Relaxed structures from a DFT study of F at the Σ3 (111)[1-10] symmetric tilt grain boundary in bcc Mo

They can include metastable forms and reference structures, such as a clean host or a free molecule. Learned potentials proposed many of the starting structures, and made any amorphous part.

A periodic cell (1 F and 120 Mo atoms), relaxed in r2SCAN with the first 20 atoms held:
121
Lattice="8.9117 0 0 4.4559 7.7178 0 0 0 27.8113" pbc="T T T"
Mo 3.343 1.931 0.007
Mo 7.799 1.931 0.007
Mo 5.571 5.79 0.007
Mo 10.027 5.79 0.007
Mo 1.059 0.777 1.217
Mo 5.514 0.777 1.217
Mo 3.287 4.636 1.217
Mo 7.742 4.636 1.217
Mo 5.517 3.34 1.918
Mo 9.973 3.34 1.918
Mo 7.745 7.199 1.918
Mo 12.201 7.199 1.918
Mo 5.622 3.091 25.906
Mo 10.078 3.091 25.906
Mo 7.85 6.95 25.906
Mo 12.306 6.95 25.906
Mo 1.17 0.511 26.603
Mo 5.626 0.511 26.603
Mo 3.398 4.37 26.603
Mo 7.854 4.37 26.603
Mo 7.745 2.059 2.85
Mo 9.974 5.917 2.849
Mo 3.29 2.059 2.85
Mo 5.518 5.918 2.85
Mo 1.069 0.762 3.783
Mo 5.525 0.762 3.783
Mo 3.298 4.621 3.783
Mo 7.753 4.621 3.783
Mo 5.524 3.338 4.665
Mo 9.98 3.339 4.663
Mo 7.754 7.196 4.664
Mo 12.208 7.197 4.664
Mo 3.3 2.046 5.568
Mo 7.757 2.046 5.567
Mo 5.528 5.904 5.567
Mo 9.985 5.904 5.566
Mo 1.076 0.756 6.482
Mo 5.531 0.757 6.484
Mo 3.304 4.615 6.486
Mo 7.758 4.615 6.483
Mo 5.537 3.327 7.39
Mo 9.992 3.329 7.39
Mo 7.765 7.185 7.388
Mo 12.219 7.185 7.389
Mo 3.309 2.038 8.305
Mo 7.763 2.04 8.301
Mo 5.538 5.898 8.305
Mo 9.992 5.898 8.301
Mo 1.081 0.749 9.2
Mo 5.542 0.748 9.212
Mo 3.318 4.605 9.213
Mo 7.769 4.606 9.213
Mo 5.542 3.313 10.094
Mo 10.001 3.317 10.09
Mo 7.768 7.174 10.095
Mo 12.226 7.165 10.089
Mo 3.321 2.029 11.03
Mo 7.775 2.028 11.022
Mo 5.553 5.884 11.036
Mo 10.015 5.876 11.017
Mo 5.554 0.723 11.945
Mo 1.029 0.772 11.872
Mo 7.783 4.591 11.948
Mo 3.321 4.585 11.951
Mo 7.867 7.121 12.639
Mo 5.555 3.303 12.693
Mo 9.994 3.321 12.693
Mo 12.216 7.155 12.679
F 1.867 0.294 13.902
Mo 7.828 1.912 13.914
Mo 3.426 2.037 13.902
Mo 5.537 5.663 13.924
Mo 10.04 5.784 13.907
Mo 5.593 3.119 15.136
Mo 12.253 6.974 15.138
Mo 10.037 3.156 15.156
Mo 7.866 6.941 15.15
Mo 5.587 0.546 15.869
Mo 3.365 4.409 15.882
Mo 7.823 4.418 15.873
Mo 1.054 0.578 15.956
Mo 3.37 1.824 16.792
Mo 7.818 1.825 16.804
Mo 5.595 5.685 16.796
Mo 10.05 5.69 16.797
Mo 5.595 3.118 17.728
Mo 10.053 3.123 17.737
Mo 7.815 6.978 17.724
Mo 12.273 6.969 17.736
Mo 1.139 0.539 18.626
Mo 5.598 0.535 18.61
Mo 3.372 4.394 18.611
Mo 7.827 4.395 18.611
Mo 3.373 1.823 19.517
Mo 7.826 1.823 19.521
Mo 5.601 5.68 19.516
Mo 10.054 5.682 19.52
Mo 5.604 3.103 20.432
Mo 10.062 3.105 20.434
Mo 7.834 6.961 20.431
Mo 12.288 6.96 20.434
Mo 1.153 0.526 21.34
Mo 5.607 0.527 21.338
Mo 3.381 4.386 21.336
Mo 7.835 4.387 21.338
Mo 3.385 1.806 22.254
Mo 7.841 1.805 22.255
Mo 5.613 5.665 22.255
Mo 10.069 5.665 22.256
Mo 5.616 3.091 23.158
Mo 10.071 3.091 23.158
Mo 7.844 6.949 23.16
Mo 12.299 6.949 23.159
Mo 1.16 0.524 24.04
Mo 5.617 0.523 24.039
Mo 3.388 4.382 24.04
Mo 7.845 4.382 24.039
Mo 3.394 1.797 24.972
Mo 7.85 1.797 24.972
Mo 5.622 5.656 24.973
Mo 10.078 5.656 24.973

A periodic cell (1 F and 120 Mo atoms), relaxed in r2SCAN with the first 20 atoms held:
121
Lattice="8.9117 0 0 4.4559 7.7178 0 0 0 27.8113" pbc="T T T"
Mo 3.343 1.931 0.007
Mo 7.799 1.931 0.007
Mo 5.571 5.79 0.007
Mo 10.027 5.79 0.007
Mo 1.059 0.777 1.217
Mo 5.514 0.777 1.217
Mo 3.287 4.636 1.217
Mo 7.742 4.636 1.217
Mo 5.517 3.34 1.918
Mo 9.973 3.34 1.918
Mo 7.745 7.199 1.918
Mo 12.201 7.199 1.918
Mo 5.622 3.091 25.906
Mo 10.078 3.091 25.906
Mo 7.85 6.95 25.906
Mo 12.306 6.95 25.906
Mo 1.17 0.511 26.603
Mo 5.626 0.511 26.603
Mo 3.398 4.37 26.603
Mo 7.854 4.37 26.603
Mo 3.286 2.057 2.849
Mo 5.515 5.916 2.85
Mo 9.969 5.916 2.849
Mo 7.742 2.057 2.85
Mo 1.063 0.758 3.783
Mo 5.519 0.759 3.783
Mo 3.291 4.618 3.779
Mo 7.747 4.618 3.783
Mo 5.516 3.334 4.665
Mo 9.973 3.334 4.664
Mo 7.745 7.192 4.665
Mo 12.2 7.191 4.664
Mo 3.288 2.041 5.567
Mo 7.745 2.039 5.568
Mo 5.517 5.899 5.568
Mo 9.973 5.899 5.569
Mo 1.061 0.75 6.484
Mo 5.52 0.749 6.485
Mo 3.29 4.609 6.487
Mo 7.747 4.607 6.485
Mo 5.524 3.316 7.385
Mo 9.971 3.316 7.391
Mo 7.746 7.178 7.39
Mo 12.203 7.183 7.392
Mo 3.291 2.027 8.299
Mo 7.749 2.027 8.305
Mo 5.52 5.889 8.3
Mo 9.976 5.887 8.302
Mo 1.06 0.738 9.216
Mo 5.522 0.736 9.213
Mo 3.292 4.595 9.184
Mo 7.749 4.594 9.213
Mo 5.52 3.303 10.085
Mo 9.981 3.303 10.101
Mo 7.755 7.158 10.085
Mo 12.206 7.154 10.105
Mo 3.289 2.005 11.013
Mo 7.751 2.009 11.041
Mo 5.527 5.88 11.016
Mo 9.974 5.875 11.026
Mo 3.291 4.572 11.918
Mo 1.059 0.722 11.951
Mo 5.54 0.72 11.955
Mo 7.758 4.562 11.951
Mo 5.521 3.294 12.648
Mo 9.981 3.283 12.708
Mo 7.755 7.148 12.652
Mo 12.215 7.136 12.72
Mo 3.332 1.925 13.862
Mo 7.778 1.942 13.937
Mo 5.578 5.808 13.867
Mo 10.014 5.802 13.872
Mo 3.308 4.521 14.573
Mo 5.732 3.078 15.075
Mo 7.842 7.005 15.101
Mo 10.014 3.119 15.183
Mo 12.295 7.092 15.197
Mo 1.183 0.562 15.873
Mo 5.603 0.556 15.858
Mo 7.856 4.445 15.853
F 4.062 4.027 16.649
Mo 3.358 1.796 16.747
Mo 5.649 5.763 16.746
Mo 7.851 1.853 16.813
Mo 10.088 5.701 16.767
Mo 10.047 3.131 17.739
Mo 7.849 6.987 17.711
Mo 12.289 7.01 17.74
Mo 5.687 3.093 17.766
Mo 1.163 0.552 18.623
Mo 5.612 0.557 18.61
Mo 7.841 4.415 18.609
Mo 3.324 4.444 18.681
Mo 3.39 1.826 19.506
Mo 7.86 1.827 19.53
Mo 5.625 5.698 19.506
Mo 10.075 5.693 19.519
Mo 5.62 3.115 20.423
Mo 10.068 3.112 20.443
Mo 7.846 6.975 20.423
Mo 12.303 6.982 20.443
Mo 1.171 0.534 21.34
Mo 5.622 0.535 21.339
Mo 3.393 4.397 21.334
Mo 7.85 4.395 21.338
Mo 5.623 5.673 22.25
Mo 3.397 1.816 22.251
Mo 7.848 1.817 22.257
Mo 10.075 5.676 22.255
Mo 5.624 3.097 23.16
Mo 10.084 3.097 23.156
Mo 7.854 6.955 23.158
Mo 12.31 6.953 23.157
Mo 1.168 0.528 24.04
Mo 5.623 0.528 24.041
Mo 3.396 4.386 24.045
Mo 7.85 4.387 24.041
Mo 3.399 1.799 24.973
Mo 7.855 1.799 24.971
Mo 5.628 5.659 24.974
Mo 10.082 5.658 24.974

A periodic cell (1 F and 120 Mo atoms), relaxed in r2SCAN with the first 20 atoms held:
121
Lattice="8.9117 0 0 4.4559 7.7178 0 0 0 27.8113" pbc="T T T"
Mo 3.343 1.931 0.007
Mo 7.799 1.931 0.007
Mo 5.571 5.79 0.007
Mo 10.027 5.79 0.007
Mo 1.059 0.777 1.217
Mo 5.514 0.777 1.217
Mo 3.287 4.636 1.217
Mo 7.742 4.636 1.217
Mo 5.517 3.34 1.918
Mo 9.973 3.34 1.918
Mo 7.745 7.199 1.918
Mo 12.201 7.199 1.918
Mo 5.622 3.091 25.906
Mo 10.078 3.091 25.906
Mo 7.85 6.95 25.906
Mo 12.306 6.95 25.906
Mo 1.17 0.511 26.603
Mo 5.626 0.511 26.603
Mo 3.398 4.37 26.603
Mo 7.854 4.37 26.603
Mo 3.29 2.057 2.85
Mo 7.745 2.057 2.85
Mo 5.518 5.915 2.849
Mo 9.975 5.916 2.85
Mo 1.07 0.759 3.779
Mo 5.526 0.759 3.783
Mo 3.298 4.618 3.784
Mo 7.753 4.617 3.783
Mo 5.526 3.333 4.665
Mo 9.982 3.333 4.664
Mo 7.754 7.193 4.664
Mo 12.211 7.193 4.664
Mo 3.302 2.04 5.569
Mo 7.758 2.041 5.568
Mo 5.53 5.9 5.567
Mo 9.985 5.899 5.568
Mo 5.534 0.749 6.485
Mo 1.079 0.75 6.487
Mo 3.305 4.608 6.484
Mo 7.764 4.609 6.484
Mo 5.539 3.32 7.39
Mo 9.994 3.324 7.392
Mo 7.771 7.175 7.39
Mo 12.217 7.176 7.386
Mo 3.314 2.03 8.301
Mo 7.77 2.031 8.3
Mo 5.542 5.886 8.299
Mo 9.998 5.886 8.305
Mo 1.089 0.737 9.184
Mo 5.545 0.736 9.213
Mo 3.315 4.596 9.213
Mo 7.778 4.597 9.215
Mo 5.546 3.3 10.085
Mo 10.006 3.296 10.105
Mo 7.777 7.162 10.099
Mo 12.238 7.164 10.088
Mo 3.329 2.017 11.024
Mo 7.776 2.024 11.019
Mo 5.558 5.864 11.012
Mo 10.013 5.869 11.041
Mo 1.115 0.715 11.918
Mo 5.554 0.704 11.949
Mo 3.314 4.581 11.954
Mo 7.795 4.583 11.951
Mo 5.551 3.292 12.651
Mo 10.008 3.279 12.721
Mo 7.795 7.14 12.697
Mo 12.255 7.16 12.655
Mo 3.349 1.944 13.87
Mo 7.78 1.948 13.872
Mo 5.572 5.786 13.863
Mo 10.041 5.803 13.939
Mo 1.15 0.665 14.571
Mo 5.575 3.145 15.101
Mo 12.13 6.931 15.082
Mo 10.036 3.235 15.198
Mo 7.849 6.984 15.175
Mo 5.563 0.586 15.854
Mo 3.365 4.413 15.862
Mo 7.785 4.425 15.867
F 0.463 0.169 16.658
Mo 7.781 1.905 16.744
Mo 5.615 5.654 16.745
Mo 3.341 1.843 16.769
Mo 10.031 5.712 16.815
Mo 5.589 3.128 17.711
Mo 10.058 3.152 17.741
Mo 7.846 6.988 17.739
Mo 12.205 6.953 17.765
Mo 5.601 0.557 18.608
Mo 3.374 4.417 18.61
Mo 7.823 4.411 18.622
Mo 1.21 0.585 18.682
Mo 3.373 1.836 19.52
Mo 7.823 1.84 19.506
Mo 5.602 5.686 19.507
Mo 10.043 5.687 19.531
Mo 5.604 3.117 20.423
Mo 10.062 3.123 20.443
Mo 7.84 6.971 20.443
Mo 12.287 6.975 20.423
Mo 1.154 0.538 21.334
Mo 5.607 0.537 21.338
Mo 3.38 4.395 21.339
Mo 7.83 4.393 21.34
Mo 7.839 1.815 22.25
Mo 3.388 1.817 22.256
Mo 5.61 5.675 22.251
Mo 10.07 5.676 22.258
Mo 5.613 3.097 23.158
Mo 10.069 3.094 23.157
Mo 7.839 6.956 23.157
Mo 12.299 6.957 23.159
Mo 1.158 0.527 24.046
Mo 5.616 0.528 24.041
Mo 3.388 4.388 24.041
Mo 7.842 4.387 24.04
Mo 3.394 1.8 24.974
Mo 7.848 1.8 24.973
Mo 5.621 5.658 24.973
Mo 10.077 5.658 24.971

A periodic cell (1 F and 120 Mo atoms), relaxed in r2SCAN with the first 20 atoms held:
121
Lattice="8.9117 0 0 4.4559 7.7178 0 0 0 27.8113" pbc="T T T"
Mo 3.343 1.931 0.007
Mo 7.799 1.931 0.007
Mo 5.571 5.79 0.007
Mo 10.027 5.79 0.007
Mo 1.059 0.777 1.217
Mo 5.514 0.777 1.217
Mo 3.287 4.636 1.217
Mo 7.742 4.636 1.217
Mo 5.517 3.34 1.918
Mo 9.973 3.34 1.918
Mo 7.745 7.199 1.918
Mo 12.201 7.199 1.918
Mo 5.622 3.091 25.906
Mo 10.078 3.091 25.906
Mo 7.85 6.95 25.906
Mo 12.306 6.95 25.906
Mo 1.17 0.511 26.603
Mo 5.626 0.511 26.603
Mo 3.398 4.37 26.603
Mo 7.854 4.37 26.603
Mo 3.287 2.06 2.849
Mo 7.745 2.059 2.849
Mo 9.972 5.918 2.849
Mo 5.516 5.919 2.852
Mo 1.067 0.762 3.783
Mo 5.522 0.763 3.778
Mo 3.294 4.62 3.782
Mo 7.75 4.62 3.782
Mo 5.521 3.335 4.662
Mo 9.977 3.338 4.664
Mo 7.751 7.199 4.667
Mo 12.203 7.199 4.666
Mo 3.295 2.045 5.572
Mo 7.751 2.045 5.572
Mo 5.523 5.899 5.564
Mo 9.978 5.899 5.567
Mo 1.07 0.759 6.483
Mo 5.525 0.753 6.489
Mo 3.298 4.613 6.483
Mo 7.754 4.613 6.484
Mo 5.529 3.322 7.4
Mo 9.984 3.32 7.401
Mo 7.749 7.175 7.38
Mo 12.219 7.175 7.38
Mo 3.295 2.036 8.316
Mo 7.766 2.035 8.317
Mo 5.53 5.908 8.293
Mo 9.987 5.892 8.303
Mo 5.53 0.666 9.14
Mo 1.077 0.741 9.202
Mo 3.305 4.591 9.214
Mo 7.761 4.591 9.215
Mo 9.991 3.314 10.111
Mo 5.536 3.387 10.057
Mo 7.752 7.145 10.083
Mo 12.23 7.146 10.082
Mo 5.541 5.88 11.012
Mo 3.248 2.02 11.078
Mo 7.829 2.019 11.08
Mo 9.995 5.896 11.058
F 5.537 1.512 11.174
Mo 1.089 0.748 11.949
Mo 3.296 4.581 11.966
Mo 7.787 4.586 11.968
Mo 7.715 7.115 12.637
Mo 12.297 7.107 12.627
Mo 9.999 3.296 12.721
Mo 5.545 3.425 12.749
Mo 5.568 0.603 13.249
Mo 5.569 5.763 13.892
Mo 3.329 1.923 13.96
Mo 7.814 1.926 13.957
Mo 10.026 5.769 13.952
Mo 7.822 6.996 15.113
Mo 12.274 7.001 15.104
Mo 5.597 3.127 15.176
Mo 10.052 3.13 15.171
Mo 1.14 0.546 15.873
Mo 5.593 0.557 15.905
Mo 3.377 4.428 15.869
Mo 7.816 4.428 15.871
Mo 3.363 1.839 16.811
Mo 7.837 1.838 16.808
Mo 5.598 5.699 16.783
Mo 10.056 5.692 16.796
Mo 5.602 3.12 17.738
Mo 10.057 3.128 17.739
Mo 7.833 6.984 17.721
Mo 12.281 6.984 17.719
Mo 1.149 0.539 18.608
Mo 5.605 0.542 18.64
Mo 3.378 4.405 18.61
Mo 7.833 4.404 18.611
Mo 3.378 1.828 19.524
Mo 7.837 1.828 19.523
Mo 5.607 5.688 19.518
Mo 10.064 5.687 19.52
Mo 5.61 3.114 20.438
Mo 10.066 3.107 20.433
Mo 7.833 6.965 20.432
Mo 12.298 6.965 20.431
Mo 1.157 0.53 21.338
Mo 5.613 0.531 21.335
Mo 3.385 4.391 21.338
Mo 7.84 4.391 21.338
Mo 3.388 1.809 22.254
Mo 7.844 1.809 22.254
Mo 5.616 5.67 22.255
Mo 10.072 5.67 22.254
Mo 5.619 3.093 23.158
Mo 10.074 3.094 23.158
Mo 7.847 6.953 23.159
Mo 12.301 6.953 23.159
Mo 1.162 0.526 24.04
Mo 5.618 0.525 24.044
Mo 3.39 4.384 24.04
Mo 7.846 4.384 24.04
Mo 3.395 1.799 24.973
Mo 7.852 1.799 24.973
Mo 5.623 5.657 24.972
Mo 10.079 5.657 24.973

A periodic cell (1 F and 119 Mo atoms), relaxed in r2SCAN with the first 20 atoms held:
120
Lattice="8.9117 0 0 4.4559 7.7178 0 0 0 27.8113" pbc="T T T"
Mo 3.343 1.931 0.007
Mo 7.799 1.931 0.007
Mo 5.571 5.79 0.007
Mo 10.027 5.79 0.007
Mo 1.059 0.777 1.217
Mo 5.514 0.777 1.217
Mo 3.287 4.636 1.217
Mo 7.742 4.636 1.217
Mo 5.517 3.34 1.918
Mo 9.973 3.34 1.918
Mo 7.745 7.199 1.918
Mo 12.201 7.199 1.918
Mo 5.622 3.091 25.906
Mo 10.078 3.091 25.906
Mo 7.85 6.95 25.906
Mo 12.306 6.95 25.906
Mo 1.17 0.511 26.603
Mo 5.626 0.511 26.603
Mo 3.398 4.37 26.603
Mo 7.854 4.37 26.603
Mo 3.276 2.065 2.867
Mo 7.733 2.064 2.863
Mo 5.505 5.925 2.868
Mo 9.961 5.924 2.868
Mo 1.046 0.773 3.799
Mo 5.503 0.772 3.795
Mo 3.275 4.632 3.797
Mo 7.731 4.632 3.794
Mo 5.497 3.351 4.689
Mo 9.949 3.353 4.694
Mo 7.724 7.211 4.697
Mo 12.178 7.214 4.693
Mo 3.267 2.066 5.597
Mo 7.713 2.068 5.6
Mo 5.491 5.918 5.599
Mo 9.945 5.923 5.6
Mo 1.03 0.779 6.522
Mo 5.485 0.779 6.526
Mo 3.258 4.637 6.516
Mo 7.712 4.638 6.526
Mo 5.477 3.353 7.444
Mo 9.938 3.35 7.427
Mo 7.707 7.214 7.425
Mo 12.167 7.212 7.427
Mo 3.248 2.07 8.35
Mo 5.474 5.926 8.348
Mo 7.697 2.071 8.354
Mo 9.927 5.929 8.354
Mo 1.01 0.783 9.265
Mo 5.473 0.787 9.26
Mo 3.237 4.645 9.252
Mo 7.693 4.636 9.258
Mo 9.902 3.338 10.137
Mo 7.705 7.199 10.148
Mo 12.15 7.23 10.135
Mo 5.481 3.342 10.194
Mo 3.268 2.06 11.058
Mo 7.651 2.089 11.116
Mo 5.485 5.899 11.066
Mo 9.902 5.932 11.061
Mo 3.218 4.651 11.883
Mo 1.016 0.763 12.023
Mo 5.462 0.859 12.106
Mo 7.61 4.59 12.122
Mo 9.928 3.363 12.687
Mo 7.697 7.203 12.706
Mo 12.125 7.178 12.695
F 4.386 3.906 13.549
Mo 3.32 1.877 13.908
Mo 5.59 5.823 13.902
Mo 10.045 5.772 13.914
Mo 7.883 1.865 13.961
Mo 5.797 3.021 14.82
Mo 10.144 3.06 15.11
Mo 7.89 6.93 15.112
Mo 12.392 6.936 15.121
Mo 5.683 0.53 15.737
Mo 1.232 0.503 15.849
Mo 7.889 4.349 15.755
Mo 3.416 4.379 15.89
Mo 3.487 1.796 16.721
Mo 7.901 1.791 16.744
Mo 5.685 5.609 16.731
Mo 10.144 5.64 16.753
Mo 5.686 3.067 17.598
Mo 10.114 3.074 17.694
Mo 7.905 6.934 17.673
Mo 12.352 6.952 17.692
Mo 1.224 0.498 18.567
Mo 5.676 0.504 18.566
Mo 3.452 4.353 18.555
Mo 7.898 4.352 18.568
Mo 3.449 1.793 19.462
Mo 7.886 1.794 19.477
Mo 5.667 5.638 19.463
Mo 10.122 5.649 19.475
Mo 5.659 3.076 20.389
Mo 10.121 3.073 20.394
Mo 7.89 6.932 20.396
Mo 12.349 6.931 20.393
Mo 1.202 0.502 21.302
Mo 5.654 0.502 21.301
Mo 3.429 4.361 21.306
Mo 7.883 4.364 21.301
Mo 3.425 1.787 22.224
Mo 7.879 1.787 22.225
Mo 5.652 5.644 22.225
Mo 10.108 5.645 22.224
Mo 5.648 3.074 23.13
Mo 10.1 3.075 23.133
Mo 7.875 6.934 23.13
Mo 12.329 6.937 23.132
Mo 1.183 0.512 24.025
Mo 5.639 0.512 24.027
Mo 3.411 4.371 24.025
Mo 7.866 4.371 24.028
Mo 3.407 1.791 24.957
Mo 7.862 1.791 24.96
Mo 5.634 5.65 24.956
Mo 10.091 5.65 24.957

A periodic cell (1 F and 120 Mo atoms), relaxed in r2SCAN with the first 20 atoms held:
121
Lattice="8.9117 0 0 4.4559 7.7178 0 0 0 27.8113" pbc="T T T"
Mo 3.343 1.931 0.007
Mo 7.799 1.931 0.007
Mo 5.571 5.79 0.007
Mo 10.027 5.79 0.007
Mo 1.059 0.777 1.217
Mo 5.514 0.777 1.217
Mo 3.287 4.636 1.217
Mo 7.742 4.636 1.217
Mo 5.517 3.34 1.918
Mo 9.973 3.34 1.918
Mo 7.745 7.199 1.918
Mo 12.201 7.199 1.918
Mo 5.622 3.091 25.906
Mo 10.078 3.091 25.906
Mo 7.85 6.95 25.906
Mo 12.306 6.95 25.906
Mo 1.17 0.511 26.603
Mo 5.626 0.511 26.603
Mo 3.398 4.37 26.603
Mo 7.854 4.37 26.603
Mo 7.741 2.061 2.85
Mo 3.285 2.061 2.85
Mo 5.514 5.92 2.851
Mo 9.969 5.92 2.85
Mo 1.061 0.766 3.784
Mo 5.517 0.766 3.783
Mo 3.29 4.625 3.783
Mo 7.745 4.624 3.784
Mo 5.515 3.343 4.665
Mo 9.97 3.342 4.664
Mo 7.743 7.202 4.665
Mo 12.198 7.203 4.664
Mo 3.286 2.052 5.568
Mo 7.742 2.052 5.566
Mo 5.514 5.912 5.568
Mo 9.969 5.912 5.568
Mo 1.06 0.765 6.484
Mo 5.515 0.764 6.487
Mo 3.287 4.623 6.482
Mo 7.745 4.624 6.484
Mo 5.516 3.335 7.389
Mo 9.97 3.336 7.39
Mo 7.743 7.196 7.391
Mo 12.197 7.198 7.391
Mo 3.288 2.05 8.306
Mo 7.746 2.051 8.303
Mo 5.519 5.91 8.302
Mo 9.973 5.908 8.306
Mo 1.059 0.761 9.214
Mo 5.512 0.76 9.213
Mo 3.292 4.62 9.2
Mo 7.743 4.619 9.212
Mo 5.522 3.319 10.088
Mo 9.979 3.329 10.098
Mo 7.749 7.184 10.096
Mo 12.201 7.19 10.089
Mo 3.281 2.04 11.038
Mo 7.737 2.035 11.023
Mo 5.516 5.903 11.022
Mo 9.97 5.903 11.027
Mo 5.522 0.739 11.948
Mo 7.747 4.595 11.95
Mo 3.356 4.653 11.87
Mo 1.063 0.748 11.954
Mo 5.542 3.308 12.672
Mo 9.897 3.288 12.656
Mo 7.743 7.176 12.693
Mo 12.216 7.195 12.693
Mo 3.373 1.805 13.928
Mo 7.78 1.927 13.912
F 2.585 4.148 13.913
Mo 5.535 5.773 13.913
Mo 9.942 5.902 13.89
Mo 5.63 3.112 15.129
Mo 7.838 6.967 15.134
Mo 10.015 3.062 15.162
Mo 12.308 7.003 15.155
Mo 1.151 0.549 15.873
Mo 5.612 0.543 15.873
Mo 7.846 4.398 15.866
Mo 3.465 4.423 15.952
Mo 3.392 1.815 16.796
Mo 7.839 1.82 16.798
Mo 5.623 5.673 16.802
Mo 10.07 5.674 16.788
Mo 5.624 3.103 17.733
Mo 10.081 3.11 17.724
Mo 7.846 6.969 17.727
Mo 12.3 6.974 17.734
Mo 1.165 0.527 18.611
Mo 5.62 0.525 18.61
Mo 3.397 4.39 18.624
Mo 7.851 4.386 18.608
Mo 3.395 1.816 19.516
Mo 7.852 1.816 19.519
Mo 5.625 5.675 19.52
Mo 10.079 5.674 19.517
Mo 5.623 3.095 20.431
Mo 10.077 3.096 20.432
Mo 7.85 6.955 20.431
Mo 12.305 6.958 20.433
Mo 1.168 0.522 21.338
Mo 5.623 0.522 21.335
Mo 3.395 4.38 21.339
Mo 7.852 4.381 21.337
Mo 3.396 1.802 22.254
Mo 7.851 1.802 22.255
Mo 5.624 5.66 22.254
Mo 10.079 5.661 22.253
Mo 5.626 3.087 23.159
Mo 10.08 3.087 23.159
Mo 7.853 6.946 23.157
Mo 12.309 6.947 23.157
Mo 1.167 0.521 24.039
Mo 5.623 0.52 24.039
Mo 3.395 4.379 24.04
Mo 7.851 4.38 24.039
Mo 3.398 1.795 24.972
Mo 7.854 1.796 24.973
Mo 5.626 5.655 24.972
Mo 10.082 5.654 24.972

A periodic cell (1 F and 120 Mo atoms), relaxed in r2SCAN with the first 20 atoms held:
121
Lattice="8.9117 0 0 4.4559 7.7178 0 0 0 27.8113" pbc="T T T"
Mo 3.343 1.931 0.007
Mo 7.799 1.931 0.007
Mo 5.571 5.79 0.007
Mo 10.027 5.79 0.007
Mo 1.059 0.777 1.217
Mo 5.514 0.777 1.217
Mo 3.287 4.636 1.217
Mo 7.742 4.636 1.217
Mo 5.517 3.34 1.918
Mo 9.973 3.34 1.918
Mo 7.745 7.199 1.918
Mo 12.201 7.199 1.918
Mo 5.622 3.091 25.906
Mo 10.078 3.091 25.906
Mo 7.85 6.95 25.906
Mo 12.306 6.95 25.906
Mo 1.17 0.511 26.603
Mo 5.626 0.511 26.603
Mo 3.398 4.37 26.603
Mo 7.854 4.37 26.603
Mo 9.969 5.92 2.85
Mo 3.286 2.061 2.851
Mo 7.741 2.06 2.85
Mo 5.513 5.92 2.851
Mo 1.062 0.766 3.783
Mo 5.518 0.765 3.784
Mo 3.29 4.624 3.784
Mo 7.745 4.624 3.783
Mo 5.516 3.343 4.665
Mo 9.971 3.344 4.664
Mo 7.744 7.202 4.665
Mo 12.198 7.201 4.664
Mo 3.286 2.052 5.568
Mo 7.742 2.052 5.568
Mo 5.515 5.911 5.568
Mo 9.97 5.91 5.566
Mo 1.06 0.764 6.482
Mo 5.518 0.765 6.485
Mo 3.289 4.623 6.484
Mo 7.744 4.623 6.487
Mo 5.516 3.337 7.391
Mo 9.971 3.338 7.391
Mo 7.745 7.193 7.389
Mo 12.199 7.194 7.389
Mo 7.747 2.049 8.306
Mo 3.292 2.05 8.302
Mo 5.517 5.908 8.306
Mo 9.975 5.909 8.303
Mo 1.065 0.761 9.2
Mo 5.516 0.759 9.212
Mo 3.288 4.619 9.214
Mo 7.742 4.618 9.214
Mo 5.522 3.324 10.097
Mo 9.975 3.33 10.089
Mo 7.751 7.177 10.088
Mo 12.208 7.187 10.098
Mo 3.29 2.044 11.021
Mo 7.743 2.044 11.027
Mo 5.511 5.897 11.037
Mo 9.967 5.892 11.023
Mo 5.521 0.735 11.949
Mo 1.129 0.793 11.87
Mo 7.752 4.597 11.949
Mo 3.293 4.606 11.954
Mo 5.517 3.316 12.693
Mo 9.989 3.334 12.694
Mo 12.127 7.146 12.655
Mo 7.772 7.166 12.671
F 0.362 0.279 13.913
Mo 3.309 1.913 13.913
Mo 7.713 2.039 13.889
Mo 5.606 5.663 13.929
Mo 10.01 5.784 13.913
Mo 5.61 3.107 15.135
Mo 7.86 6.968 15.129
Mo 10.079 3.143 15.155
Mo 12.242 6.919 15.161
Mo 5.619 0.538 15.867
Mo 3.38 4.407 15.873
Mo 7.84 4.401 15.874
Mo 1.238 0.562 15.953
Mo 3.395 1.813 16.802
Mo 7.843 1.814 16.788
Mo 5.62 5.673 16.796
Mo 10.068 5.677 16.799
Mo 5.619 3.109 17.727
Mo 10.073 3.113 17.734
Mo 7.853 6.96 17.734
Mo 12.31 6.968 17.724
Mo 1.169 0.53 18.624
Mo 5.624 0.526 18.608
Mo 3.394 4.385 18.611
Mo 7.848 4.383 18.61
Mo 3.398 1.815 19.521
Mo 7.852 1.814 19.517
Mo 5.623 5.673 19.516
Mo 10.081 5.673 19.52
Mo 5.623 3.095 20.432
Mo 10.078 3.098 20.433
Mo 7.852 6.953 20.432
Mo 12.305 6.954 20.432
Mo 1.167 0.52 21.34
Mo 5.625 0.521 21.337
Mo 3.397 4.38 21.338
Mo 7.851 4.38 21.335
Mo 3.396 1.8 22.254
Mo 7.852 1.801 22.253
Mo 5.625 5.66 22.254
Mo 10.08 5.66 22.256
Mo 5.625 3.087 23.157
Mo 10.082 3.087 23.158
Mo 7.854 6.945 23.159
Mo 12.308 6.945 23.159
Mo 1.168 0.52 24.04
Mo 5.623 0.52 24.039
Mo 3.395 4.38 24.039
Mo 7.851 4.378 24.039
Mo 3.399 1.796 24.972
Mo 7.854 1.795 24.972
Mo 5.626 5.654 24.973
Mo 10.082 5.654 24.973
